Relaxed surfaces of FeNiSb2Th2 (I-42d)

Miller indices refer to the conventional cell with roughly a = 6.5 Å, c = 13.1 Å. A slab's termination, or an adsorbate's site, needn't be the most stable one. Unless it was free, the lattice is the bulk crystal's, which may come from another functional.

A (100) slab (8 Fe, 8 Ni, 16 Sb and 16 Th atoms), relaxed in r2SCAN+rVV10:
48
Lattice="6.4989 0 0 0 12.9855 0 0 0 28.6178" pbc="T T F"
Ni 0.026 6.478 8.43
Fe 6.369 0.151 8.515
Th 4.966 1.573 9.378
Sb 1.713 1.658 9.406
Th 4.815 8.149 9.425
Th 1.726 4.885 9.467
Sb 4.886 4.87 9.457
Sb 1.609 8.146 9.5
Th 1.595 11.346 9.452
Sb 4.855 11.316 9.451
Ni 0.073 3.312 11.072
Fe 3.242 6.466 11.079
Fe 6.466 9.725 11.094
Ni 3.209 12.967 11.067
Sb 4.854 8.123 12.575
Th 1.617 1.618 12.676
Sb 4.866 1.629 12.736
Sb 1.757 4.858 12.675
Th 4.948 4.875 12.709
Th 1.599 8.1 12.723
Sb 1.497 11.355 12.659
Th 4.81 11.371 12.693
Fe 3.253 3.253 14.292
Ni 6.481 6.512 14.337
Ni 3.232 9.72 14.28
Fe 0.003 12.979 14.325
Sb 1.616 1.617 15.881
Th 4.867 1.629 15.942
Th 1.56 4.861 15.925
Th 4.848 8.132 15.895
Th 1.699 11.357 15.909
Sb 5.007 11.374 15.942
Sb 4.747 4.877 15.959
Sb 1.604 8.109 16.042
Fe 3.217 6.507 17.524
Fe 6.492 9.766 17.539
Ni 3.322 12.92 17.546
Ni 6.459 3.265 17.551
Sb 4.859 8.086 19.118
Sb 4.962 1.589 19.212
Th 1.717 1.674 19.24
Sb 1.606 4.916 19.167
Th 4.844 4.886 19.166
Th 1.566 8.083 19.193
Th 4.975 11.347 19.151
Sb 1.637 11.362 19.161
Fe 3.12 3.096 20.103
Ni 3.276 9.754 20.188

A (100) slab (8 Fe, 8 Ni, 16 Sb and 16 Th atoms), relaxed in r2SCAN+rVV10 with the first 24 atoms held:
48
Lattice="6.4989 0 0 0 12.9855 0 0 0 27.1095" pbc="T T F"
Th 1.625 1.623 11.123
Sb 4.874 8.116 11.059
Sb 1.741 4.87 11.176
Th 4.927 4.87 11.176
Th 1.625 8.116 11.229
Sb 1.508 11.362 11.176
Th 4.821 11.362 11.176
Sb 4.874 1.623 11.292
Fe 0 0 12.801
Fe 3.249 3.246 12.801
Ni 0 6.493 12.801
Ni 3.249 9.739 12.801
Sb 1.625 1.623 14.309
Th 1.572 4.87 14.425
Sb 4.758 4.87 14.425
Th 4.874 8.116 14.372
Th 1.678 11.362 14.425
Sb 4.991 11.362 14.425
Th 4.874 1.623 14.479
Sb 1.625 8.116 14.542
Ni 3.249 0 16.05
Ni 0 3.246 16.05
Fe 3.249 6.493 16.05
Fe 0 9.739 16.05
Sb 1.625 1.623 7.819
Sb 4.89 4.894 7.922
Th 4.874 8.116 7.927
Sb 4.859 11.338 7.922
Th 4.874 1.623 8.042
Th 1.679 4.9 7.985
Sb 1.625 8.116 7.986
Th 1.57 11.332 7.985
Ni 0.002 3.271 9.532
Fe 3.236 6.473 9.54
Fe 0.013 9.759 9.54
Ni 3.248 12.961 9.532
Sb 4.874 8.116 17.602
Th 1.625 1.623 17.729
Sb 4.874 1.623 17.678
Th 4.748 4.817 17.732
Sb 1.592 4.875 17.655
Th 1.625 8.116 17.72
Sb 1.657 11.357 17.655
Th 5 11.415 17.732
Fe 3.244 3.252 18.732
Ni 6.465 6.479 18.726
Ni 3.283 9.753 18.726
Fe 0.006 12.98 18.732

A (001) slab (4 Fe, 4 Ni, 8 Sb and 8 Th atoms), relaxed in r2SCAN+rVV10 with the first 10 atoms held:
24
Lattice="6.4989 0 0 0 6.4989 0 0 0 28.6055" pbc="T T F"
Th 1.625 1.572 12.68
Sb 4.874 1.741 12.68
Sb 1.625 4.758 12.68
Th 4.874 4.927 12.68
Ni 0 0 14.303
Fe 3.249 3.249 14.303
Sb 1.741 1.625 15.926
Th 4.927 1.625 15.926
Th 1.572 4.874 15.926
Sb 4.758 4.874 15.926
Fe 0 0 8.473
Th 4.94 1.575 9.43
Sb 1.646 1.698 9.448
Sb 4.853 4.8 9.448
Th 1.559 4.924 9.43
Ni 3.249 0 11.065
Fe 0 3.249 11.155
Fe 3.249 0 17.532
Ni 0 3.249 17.591
Th 1.593 1.546 19.125
Th 4.906 4.953 19.125
Sb 4.858 1.609 19.188
Sb 1.641 4.89 19.188
Ni 3.249 3.249 20.162

A (102) slab (10 Fe, 10 Ni, 20 Sb and 20 Th atoms), relaxed in r2SCAN+rVV10:
60
Lattice="6.4989 0 0 0 18.373 0 0 0 24.9711" pbc="T T F"
Sb 1.552 0.018 7.802
Th 4.787 0.032 7.848
Sb 1.64 4.491 7.835
Th 4.873 4.784 7.842
Sb 1.574 9.153 7.785
Sb 1.464 13.962 7.791
Th 4.84 9.156 7.86
Th 4.715 13.604 7.905
Ni 3.087 2.29 8.167
Fe 3.488 6.453 8.19
Fe 3.473 10.859 8.219
Ni 2.986 16.142 8.179
Fe 6.025 13.777 9.709
Fe 6.055 18.36 9.66
Th 1.703 11.599 10.014
Sb 4.808 2.33 10.144
Ni 0 4.576 10.136
Th 1.744 6.861 10.118
Sb 4.753 16.05 10.09
Th 1.568 2.183 10.245
Ni 0.058 9.216 10.192
Sb 4.96 11.406 10.233
Th 1.462 16.128 10.204
Sb 4.957 6.921 10.284
Sb 1.856 9.216 12.321
Th 5.065 18.367 12.355
Fe 3.359 2.286 12.488
Sb 1.799 4.591 12.486
Th 4.995 4.591 12.486
Fe 3.359 6.896 12.483
Ni 3.438 11.472 12.474
Sb 1.952 13.778 12.486
Th 5.16 13.778 12.486
Ni 3.438 16.083 12.497
Th 5.065 9.188 12.616
Sb 1.856 18.339 12.65
Sb 4.957 2.262 14.687
Th 1.568 6.999 14.726
Sb 4.96 16.149 14.738
Ni 0 4.606 14.835
Sb 4.808 6.852 14.827
Th 1.462 11.427 14.767
Ni 0.058 18.34 14.779
Th 1.744 2.321 14.853
Sb 4.753 11.505 14.881
Th 1.703 15.956 14.957
Fe 6.055 9.195 15.311
Fe 6.025 13.778 15.262
Fe 3.488 2.729 16.781
Ni 3.087 6.892 16.804
Ni 2.986 11.413 16.792
Fe 3.473 16.696 16.752
Th 4.84 0.026 17.111
Th 4.873 4.398 17.129
Sb 1.64 4.692 17.136
Th 4.787 9.15 17.123
Th 4.715 13.952 17.067
Sb 1.574 0.03 17.187
Sb 1.552 9.164 17.169
Sb 1.464 13.593 17.181

A (110) slab (6 Fe, 6 Ni, 12 Sb and 12 Th atoms), relaxed in r2SCAN+rVV10:
36
Lattice="7.9545 0 0 -2.6448 7.5019 0 0 0 27.2732" pbc="T T F"
Sb 3.885 2.836 7.749
Th 6.615 1.118 7.827
Sb -1.356 6.678 7.838
Th 1.2 4.682 7.878
Ni 3.86 0.118 8.159
Fe 6.463 3.351 8.209
Fe 2.341 3.998 9.688
Ni 7.923 0.029 10.094
Th 5.293 4.646 10.113
Sb 2.659 6.595 10.111
Th 2.69 1.013 10.202
Sb 0.016 2.804 10.191
Th 1.495 4.648 12.388
Th 6.747 0.832 12.469
Ni -1.19 3.727 12.474
Sb -1.175 6.503 12.519
Fe 1.425 7.392 12.531
Sb 4.165 2.718 12.587
Sb 0.188 2.718 14.686
Fe -2.552 7.392 14.742
Th 2.77 0.832 14.804
Ni 2.787 3.727 14.8
Sb 2.802 6.503 14.754
Th 5.473 4.648 14.885
Th 6.667 1.013 17.071
Sb 3.994 2.804 17.082
Ni 3.945 0.029 17.179
Th 1.316 4.646 17.16
Sb -1.319 6.595 17.162
Fe 6.319 3.998 17.585
Ni 7.838 0.118 19.114
Fe 2.486 3.351 19.064
Th 2.638 1.118 19.446
Th 5.178 4.682 19.396
Sb 2.621 6.678 19.435
Sb -0.093 2.836 19.524

A (103) slab (12 Fe, 12 Ni, 24 Sb and 24 Th atoms), relaxed in r2SCAN+rVV10 with the first 28 atoms held:
72
Lattice="6.4989 0 0 0 23.4254 0 0 0 26.4278" pbc="T T F"
Th 1.678 4.946 11.413
Sb 4.991 4.946 11.413
Sb 1.741 16.659 11.413
Th 4.927 16.659 11.413
Fe 0 7.198 11.863
Fe 3.249 18.911 11.863
Th 1.625 9.495 12.284
Th 4.874 21.207 12.284
Sb 4.874 9.354 12.378
Sb 1.625 21.066 12.378
Ni 0 11.702 12.764
Ni 3.249 23.415 12.764
Sb 1.508 2.242 13.214
Th 4.821 2.242 13.214
Th 1.572 13.955 13.214
Sb 4.758 13.955 13.214
Ni 3.249 4.494 13.664
Ni 0 16.207 13.664
Th 4.874 6.702 14.144
Sb 1.625 6.843 14.05
Th 1.625 18.414 14.144
Sb 4.874 18.555 14.05
Fe 3.249 8.998 14.565
Fe 0 20.711 14.565
Sb 1.741 11.25 15.015
Th 4.927 11.25 15.015
Th 1.678 22.963 15.015
Sb 4.991 22.963 15.015
Sb 4.812 10.383 7.77
Th 1.587 10.436 7.882
Fe 0.262 12.081 8.503
Fe 3.421 1.44 8.693
Th 4.898 3.112 8.729
Sb 1.643 3.282 8.651
Th 1.72 14.78 8.737
Sb 4.929 14.943 8.689
Ni 3.292 5.45 9.461
Ni 0.091 17.119 9.462
Sb 1.753 7.645 9.6
Th 5.043 7.664 9.602
Sb 5.041 19.371 9.58
Th 1.835 19.363 9.683
Ni 3.337 9.869 10.092
Ni 0.076 21.491 10.317
Sb 5.04 0.431 10.411
Th 1.746 0.506 10.476
Th 4.995 12.195 10.458
Sb 1.772 12.178 10.552
Fe 3.071 14.441 10.809
Fe 6.475 2.71 11.076
Fe 3.226 13.486 15.352
Fe 6.321 1.755 15.619
Sb 5.021 4.018 15.875
Th 1.746 4.002 15.97
Th 4.995 15.69 15.952
Sb 1.79 15.766 16.016
Ni 3.325 18.131 16.111
Ni 0.087 6.328 16.336
Th 5.084 20.258 16.745
Th 1.793 8.532 16.826
Sb 5.002 8.551 16.828
Sb 1.792 20.251 16.848
Ni 0.043 10.746 16.967
Ni 3.341 22.503 16.966
Sb 1.68 1.253 17.739
Th 4.969 1.416 17.691
Th 1.649 13.085 17.699
Fe 0.172 14.757 17.734
Sb 4.892 12.915 17.776
Fe 3.512 4.115 17.924
Th 4.836 5.761 18.546
Sb 1.563 5.814 18.658

A (001) slab (4 Fe, 4 Ni, 8 Sb and 8 Th atoms), relaxed in r2SCAN+rVV10 with the first 12 atoms held:
24
Lattice="6.4989 0 0 0 6.4989 0 0 0 26.9824" pbc="T T F"
Fe 3.249 0 11.056
Ni 0 3.249 11.056
Sb 4.874 1.508 12.68
Th 1.625 1.678 12.68
Th 4.874 4.821 12.68
Sb 1.625 4.991 12.68
Fe 0 0 14.303
Ni 3.249 3.249 14.303
Sb 1.508 1.625 15.926
Th 4.821 1.625 15.926
Th 1.678 4.874 15.926
Sb 4.991 4.874 15.926
Ni 0 0 8.386
Fe 3.249 3.249 8.397
Th 4.809 1.703 9.387
Th 1.69 4.796 9.387
Sb 1.646 1.561 9.453
Sb 4.853 4.938 9.453
Ni 3.249 0 17.605
Fe 0 3.249 17.553
Th 1.585 1.672 19.116
Th 4.914 4.827 19.116
Sb 4.873 1.616 19.187
Sb 1.626 4.883 19.187

A (110) slab (10 Fe, 10 Ni, 20 Sb and 20 Th atoms), relaxed in r2SCAN+rVV10 with the first 24 atoms held:
60
Lattice="7.9545 0 0 -2.6448 7.5019 0 0 0 36.4641" pbc="T T F"
Th 5.285 4.658 14.748
Sb 2.705 6.631 14.703
Fe 0 0 14.785
Th 2.674 0.968 14.823
Ni 2.655 3.751 14.785
Sb -0.045 2.746 14.868
Th 1.352 4.719 17.046
Sb -1.367 6.497 17.001
Ni 3.977 0 17.083
Th 6.608 0.907 17.121
Fe -1.322 3.751 17.083
Sb 4.027 2.88 17.165
Th 2.631 0.907 19.343
Sb 0.05 2.88 19.299
Ni 0 0 19.381
Fe 2.655 3.751 19.381
Th 5.329 4.719 19.418
Sb 2.61 6.497 19.463
Th 6.651 0.968 21.641
Sb 3.932 2.746 21.596
Fe 3.977 0 21.679
Ni -1.322 3.751 21.679
Th 1.308 4.658 21.716
Sb -1.272 6.631 21.761
Sb 3.957 2.793 7.822
Sb -1.291 6.577 7.774
Th 6.691 1.057 7.882
Th 1.325 4.592 7.944
Fe 6.579 3.311 8.22
Ni 1.324 7.479 8.159
Fe 2.522 3.852 10.046
Th 2.701 0.878 10.145
Th 5.394 4.646 10.108
Sb 0.1 2.772 10.229
Sb 2.701 6.493 10.197
Ni 5.291 7.494 10.159
Sb 3.965 2.762 12.419
Fe 3.971 0.011 12.53
Th 6.649 0.941 12.468
Ni -1.308 3.756 12.489
Th 1.321 4.694 12.505
Sb -1.284 6.616 12.546
Fe 7.948 0.011 23.934
Sb 2.693 6.616 23.918
Th 2.672 0.941 23.996
Sb -0.012 2.762 24.045
Ni 2.669 3.756 23.975
Th 5.299 4.694 23.959
Sb 4.077 2.772 26.235
Th 6.679 0.878 26.319
Sb -1.276 6.493 26.267
Ni 1.313 7.494 26.305
Fe 6.499 3.852 26.418
Th 1.417 4.646 26.356
Fe 2.602 3.311 28.244
Ni 5.301 7.479 28.305
Th 5.302 4.592 28.52
Th 2.714 1.057 28.582
Sb -0.02 2.793 28.642
Sb 2.686 6.577 28.69

A (102) slab (16 Fe, 16 Ni, 32 Sb and 32 Th atoms), relaxed in r2SCAN+rVV10 with the first 28 atoms held:
96
Lattice="6.4989 0 0 0 18.373 0 0 0 31.8609" pbc="T T F"
Th 4.874 18.333 12.523
Sb 1.625 9.102 12.568
Sb 4.874 6.968 14.7
Th 1.625 16.11 14.745
Th 1.572 2.292 14.782
Sb 4.758 2.292 14.782
Ni 0 4.589 14.782
Th 1.625 6.848 14.82
Fe 0 9.182 14.782
Th 1.678 11.479 14.782
Sb 4.991 11.479 14.782
Fe 0 13.775 14.782
Ni 0 18.369 14.782
Sb 4.874 15.99 14.864
Th 4.874 4.624 17.041
Sb 1.625 13.856 16.997
Fe 3.249 2.29 17.079
Ni 3.249 6.883 17.079
Sb 1.508 9.18 17.079
Th 4.821 9.18 17.079
Ni 3.249 11.477 17.079
Th 4.874 13.736 17.116
Fe 3.249 16.07 17.079
Sb 1.741 18.367 17.079
Th 4.927 18.367 17.079
Sb 1.625 4.504 17.161
Sb 4.874 2.37 19.293
Th 1.625 11.512 19.338
Sb 1.481 0.001 7.83
Sb 1.528 4.512 7.815
Sb 1.366 9.178 7.792
Sb 1.404 13.879 7.822
Th 4.746 0.035 7.892
Th 4.76 4.744 7.863
Th 4.625 9.134 7.857
Th 4.651 13.643 7.885
Ni 3.031 2.283 8.174
Fe 3.377 6.425 8.208
Fe 3.291 10.874 8.23
Ni 2.932 16.129 8.179
Fe 5.948 13.784 9.73
Fe 6.005 18.359 9.771
Th 1.634 6.899 10.129
Th 1.57 11.521 10.107
Sb 4.679 16.072 10.104
Th 1.471 2.242 10.191
Sb 4.715 2.28 10.215
Ni 6.399 4.586 10.152
Ni 6.404 9.188 10.186
Sb 4.833 11.432 10.173
Th 1.378 16.08 10.186
Sb 4.846 6.884 10.28
Th 4.9 13.782 12.422
Sb 1.68 0.042 12.512
Fe 3.243 2.26 12.535
Sb 1.704 4.601 12.462
Th 4.898 4.571 12.505
Fe 3.228 6.875 12.524
Th 4.862 9.218 12.49
Ni 3.249 11.5 12.465
Ni 3.259 16.06 12.478
Sb 1.642 13.776 12.558
Fe 6.477 4.598 19.337
Fe 6.492 9.213 19.326
Sb 4.93 11.431 19.349
Sb 4.891 16.069 19.303
Th 1.613 2.254 19.371
Th 1.648 6.901 19.356
Sb 4.954 6.871 19.399
Ni 0.01 13.785 19.383
Th 1.651 16.064 19.439
Ni 6.498 18.345 19.396
Sb 1.596 4.588 21.581
Sb 1.466 9.192 21.646
Sb 1.583 0.04 21.688
Ni 3.155 2.284 21.675
Th 4.883 4.573 21.732
Ni 3.15 6.887 21.709
Th 4.72 9.23 21.67
Th 4.628 13.765 21.674
Sb 1.43 13.773 21.756
Th 4.819 18.325 21.754
Fe 2.755 11.487 22.09
Fe 2.698 16.061 22.131
Fe 0.042 0.598 23.631
Fe 0.127 5.047 23.653
Ni 6.281 9.189 23.687
Ni 6.182 13.717 23.682
Th 1.375 2.338 24.004
Th 1.511 6.729 23.998
Sb 4.777 6.96 24.046
Th 1.497 11.437 23.969
Sb 4.731 11.471 24.031
Sb 4.653 15.967 24.039
Th 1.402 16.202 23.975
Sb 4.615 2.294 24.069

A (100) slab (12 Fe, 12 Ni, 24 Sb and 24 Th atoms), relaxed in r2SCAN+rVV10 with the first 20 atoms held:
72
Lattice="6.4989 0 0 0 12.9855 0 0 0 35.1168" pbc="T T F"
Sb 1.625 1.623 15.817
Th 1.572 4.87 15.934
Sb 4.758 4.87 15.934
Th 4.874 8.116 15.88
Th 1.678 11.362 15.934
Sb 4.991 11.362 15.934
Th 4.874 1.623 15.987
Sb 1.625 8.116 16.05
Ni 3.249 0 17.558
Ni 0 3.246 17.558
Fe 3.249 6.493 17.558
Fe 0 9.739 17.558
Th 1.625 1.623 19.13
Sb 4.874 8.116 19.067
Sb 1.741 4.87 19.183
Th 4.927 4.87 19.183
Th 1.625 8.116 19.236
Sb 1.508 11.362 19.183
Th 4.821 11.362 19.183
Sb 4.874 1.623 19.3
Ni 0.043 6.481 8.432
Fe 6.379 0.149 8.526
Th 4.981 1.57 9.4
Sb 1.731 1.661 9.379
Sb 4.899 4.872 9.445
Th 4.828 8.151 9.42
Sb 4.863 11.311 9.45
Th 1.74 4.887 9.467
Sb 1.622 8.148 9.504
Th 1.604 11.347 9.461
Ni 0.09 3.323 11.065
Fe 3.258 6.469 11.078
Fe 6.476 9.724 11.096
Ni 3.215 12.963 11.069
Th 1.619 1.617 12.646
Sb 4.868 8.12 12.569
Sb 1.771 4.859 12.68
Th 4.961 4.871 12.696
Th 1.615 8.102 12.728
Sb 1.497 11.355 12.675
Th 4.81 11.369 12.692
Sb 4.869 1.624 12.769
Fe 6.493 -0.001 14.317
Fe 3.261 3.249 14.299
Ni 0.006 6.496 14.325
Ni 3.235 9.728 14.305
Fe 3.243 3.247 20.8
Ni 6.484 6.504 20.812
Ni 3.256 9.736 20.792
Fe 0.012 12.983 20.818
Sb 1.619 1.622 22.348
Th 1.561 4.863 22.425
Sb 4.747 4.877 22.442
Th 4.864 8.13 22.389
Th 1.711 11.361 22.42
Sb 5.02 11.373 22.437
Th 4.869 1.629 22.471
Sb 1.619 8.112 22.548
Ni 6.464 3.269 24.048
Fe 3.226 6.508 24.021
Fe 0.009 9.763 24.039
Ni 3.339 12.909 24.052
Sb 4.871 8.084 25.612
Sb 4.981 1.585 25.737
Th 1.732 1.677 25.717
Sb 1.613 4.92 25.667
Th 4.853 4.885 25.656
Th 1.578 8.081 25.697
Th 4.99 11.345 25.65
Sb 1.649 11.36 25.672
Fe 3.129 3.098 26.591
Ni 3.292 9.751 26.685
